Relaxed surfaces of K2MgAu9 (Pmm2)

Miller indices refer to the conventional cell with roughly a = 5.7 Å, b = 4.5 Å, c = 9.8 Å. A slab's termination, or an adsorbate's site, needn't be the most stable one. Unless it was free, the lattice is the bulk crystal's, which may come from another functional.

A (001) slab (9 Au, 2 K and 1 Mg atoms), relaxed in RPBE with the first 7 atoms held:
12
Lattice="4.543 0 0 0 5.9611 0 0 0 24.09" pbc="T T F"
Au 0 0 6.749
Au 2.272 1.493 7.313
Au 2.272 4.468 7.313
Mg 0 2.981 7.842
Au 2.272 2.981 9.838
K 0 0 9.981
Au 0 2.981 11.523
Au 2.272 1.494 12.423
Au 2.272 4.467 12.423
Au 0 0 13.331
Au 2.272 0 15.023
K 0 2.981 15.161

A (001) slab with O added as an adsorbate (18 Au, 4 K, 2 Mg and 1 O atoms), relaxed in RPBE with the first 14 atoms held:
25
Lattice="4.543 5.9611 0 -4.543 5.9611 0 0 0 24.09" pbc="T T F"
Au 0 0 6.749
Au 0 5.961 6.749
Au -2.272 4.468 7.313
Au 2.272 4.468 7.313
Au -2.272 7.454 7.313
Au 2.272 7.454 7.313
Mg 0 2.981 7.842
Mg 0 8.942 7.842
Au -2.272 2.981 9.838
Au 2.272 2.981 9.838
K 0 0 9.981
K 0 5.961 9.981
Au 0 2.981 11.523
Au 0 8.942 11.523
Au -2.272 7.423 12.301
Au 2.272 4.475 12.354
Au 2.272 7.433 12.388
Au -2.272 4.396 12.571
Au 0.026 5.874 13.271
Au -0.026 11.835 13.271
Au -2.272 6.198 14.833
Au 2.272 6.08 14.996
K 0.192 2.911 15.66
K -0.192 8.872 15.66
O -2.272 7.405 16.378

A (001) slab with O added as an adsorbate (18 Au, 4 K, 2 Mg and 1 O atoms), relaxed in RPBE with the first 14 atoms held:
25
Lattice="4.543 5.9611 0 -4.543 5.9611 0 0 0 24.09" pbc="T T F"
Au 0 0 6.749
Au 0 5.961 6.749
Au -2.272 4.468 7.313
Au 2.272 4.468 7.313
Au -2.272 7.454 7.313
Au 2.272 7.454 7.313
Mg 0 2.981 7.842
Mg 0 8.942 7.842
Au -2.272 2.981 9.838
Au 2.272 2.981 9.838
K 0 0 9.981
K 0 5.961 9.981
Au 0 2.981 11.523
Au 0 8.942 11.523
Au -2.272 4.446 12.437
Au 2.272 4.481 12.379
Au 2.272 7.441 12.379
Au -2.272 7.477 12.437
Au 0.023 5.961 13.258
Au 4.52 5.961 13.258
Au -2.272 5.961 14.859
Au 2.272 5.961 15.003
K 0 2.981 15.565
K 0 8.942 15.565
O -2.272 5.961 16.769

A (001) slab (18 Au, 4 K and 2 Mg atoms), relaxed in RPBE with the first 14 atoms held:
24
Lattice="4.543 5.9611 0 -4.543 5.9611 0 0 0 24.09" pbc="T T F"
K 0 2.981 6.415
K 0 8.942 6.415
Au -2.272 5.961 6.539
Au 2.272 5.961 6.539
Au 0 0 8.241
Au 0 5.961 8.241
Au -2.272 4.466 9.131
Au 2.272 4.466 9.131
Au -2.272 7.456 9.131
Au 2.272 7.456 9.131
Au 0 2.981 10.067
Au 0 8.942 10.067
K 0 0 11.609
K 0 5.961 11.609
Au -2.269 2.981 11.801
Au 2.271 2.98 11.801
Mg 0.001 2.98 13.788
Mg 0.001 8.94 13.783
Au -2.271 4.473 14.301
Au 2.274 4.472 14.299
Au -2.27 7.45 14.3
Au 2.272 7.451 14.301
Au 0.001 0.001 14.862
Au 0.002 5.961 14.862
